Relaxed point defects in InP (P63mc)

Each is one defect in a periodic cell, named by the atoms that it adds and removes. Nearby atoms may have rearranged, and its site needn't be the most stable one. Unless it was free, the lattice is the bulk crystal's, which may come from another functional.

One interstitial Hg atom (HgIn24P24, charge +2), loosely relaxed in r2SCAN+rVV10:
49
Lattice="8.3101 0 -6.8196 -4.1551 7.1968 -6.8196 4.1551 7.1968 6.8196" pbc="T T T"
Hg 4.236 7.249 -12.188
In 4.219 4.702 -10.14
P 4.171 4.771 -7.628
P 2.043 8.398 -7.629
P 6.223 8.403 -7.628
In 2.119 6.007 -6.813
In 6.213 6.007 -6.808
In 4.133 9.576 -6.826
P 4.146 2.433 -4.259
P 6.255 6.012 -4.272
P 2.155 6.053 -4.278
P 0.055 9.624 -4.27
P 4.212 9.612 -4.288
P 8.34 9.576 -4.277
P 6.318 13.234 -4.265
P 8.33 2.456 -4.235
P -2.019 5.99 -4.248
In 4.146 11.983 -3.455
In 2.092 1.219 -3.408
In 0.16 4.794 -3.434
In 4.197 4.817 -3.395
In 8.374 4.935 -3.429
In 2.131 8.442 -3.407
In 6.268 8.405 -3.41
In 0.056 12.01 -3.429
In 6.18 1.287 -3.321
In -1.957 8.46 -3.316
P 4.136 4.778 -0.857
P 8.25 4.759 -0.891
P 0.009 4.912 -0.894
P 2.084 8.422 -0.868
P 6.236 8.372 -0.869
P 10.374 8.399 -0.859
P 0.013 11.977 -0.877
P 4.267 11.954 -0.91
P 2.036 1.18 -0.847
In -0.042 2.553 -0.101
In 10.312 5.932 -0.104
In 2.2 13.087 -0.112
In 4.106 2.392 0.011
In 2.112 6.038 -0.004
In 6.197 5.989 -0.016
In 0.008 9.59 0.002
In 4.173 9.562 -0.016
In 8.286 9.561 0.019
P 2.152 6.043 2.542
P 6.275 6.034 2.533
P 4.183 9.62 2.534
In 2.118 8.435 3.409

One interstitial Hg atom (HgIn24P24), relaxed in r2SCAN+rVV10:
49
Lattice="8.3101 0 -6.8196 -4.1551 7.1968 -6.8196 4.1551 7.1968 6.8196" pbc="T T T"
Hg 4.152 7.194 -12.29
In 4.177 4.782 -10.221
P 4.155 4.793 -7.675
P 2.061 8.372 -7.678
P 6.2 8.394 -7.683
In 2.078 5.979 -6.827
In 6.214 6.007 -6.826
In 4.122 9.572 -6.824
In 8.289 9.571 -6.84
P 4.183 2.428 -4.292
P 2.131 6.006 -4.278
P 6.241 6.058 -4.28
P 0.034 9.598 -4.293
P 4.147 9.583 -4.277
P 8.316 9.602 -4.29
P 8.335 2.542 -4.234
P -1.948 5.938 -4.227
P 6.13 13.141 -4.21
In 2.139 1.195 -3.425
In 6.237 1.23 -3.403
In 0.119 4.766 -3.388
In 4.202 4.818 -3.416
In 8.311 4.915 -3.388
In -2.032 8.416 -3.413
In 2.092 8.389 -3.404
In 6.24 8.434 -3.402
In 4.077 11.944 -3.377
P 2.09 1.197 -0.886
P 4.131 4.791 -0.864
P 8.218 4.769 -0.856
P 0.007 4.867 -0.856
P 2.071 8.389 -0.852
P 6.219 8.376 -0.851
P 10.359 8.399 -0.884
P -0.03 11.953 -0.884
P 4.19 11.921 -0.844
In -0.008 2.492 -0.054
In 2.137 13.123 -0.052
In 4.149 2.389 -0.023
In 10.28 5.936 -0.033
In 2.084 6.002 0.021
In 6.181 5.986 0.025
In 4.148 9.549 0.033
In 8.295 9.587 -0.022
P 2.096 6.04 2.565
P 6.207 5.988 2.568
P 4.21 9.583 2.572
In 4.137 4.785 3.403
In 2.097 8.438 3.395

One interstitial Hg atom (HgIn24P24, charge +1, atomic moments summing to 0.6 μB), relaxed in r2SCAN+rVV10:
49
Lattice="8.3101 0 -6.8196 -4.1551 7.1968 -6.8196 4.1551 7.1968 6.8196" pbc="T T T"
Hg 4.158 7.199 -12.261
P 4.155 4.779 -7.652
P 2.046 8.376 -7.652
P 6.208 8.398 -7.66
In 2.087 5.984 -6.819
In 6.204 6.007 -6.818
In 4.122 9.561 -6.818
In 8.298 9.578 -6.825
P 4.16 2.429 -4.275
P 2.124 6.022 -4.277
P 6.234 6.031 -4.277
P 0.041 9.611 -4.28
P 4.171 9.589 -4.278
P 8.323 9.583 -4.278
P 8.326 2.48 -4.247
P -2.005 5.974 -4.242
P 6.204 13.178 -4.234
In 2.111 1.207 -3.42
In 6.199 1.252 -3.359
In 0.109 4.779 -3.419
In 4.184 4.816 -3.407
In 8.321 4.902 -3.414
In -2.004 8.442 -3.369
In 2.102 8.408 -3.403
In 6.247 8.413 -3.402
In 8.341 11.933 -3.36
In 4.103 11.958 -3.413
P 2.064 1.187 -0.871
P 8.21 4.747 -0.876
P 4.122 4.782 -0.861
P -0.007 4.883 -0.879
P 2.07 8.399 -0.858
P 6.225 8.37 -0.856
P 10.363 8.385 -0.869
P 4.217 11.928 -0.874
P -0.022 11.967 -0.872
In -0.022 2.515 -0.086
In 10.264 5.918 -0.069
In 2.163 13.107 -0.083
In 4.126 2.39 -0.005
In 2.083 6.011 0.007
In 6.175 5.985 0.01
In 4.154 9.546 0.012
In 8.29 9.571 -0.001
P 2.106 6.025 2.554
P 6.231 6.008 2.555
P 4.185 9.594 2.556
In 4.164 4.798 3.403
In 2.099 8.419 3.402
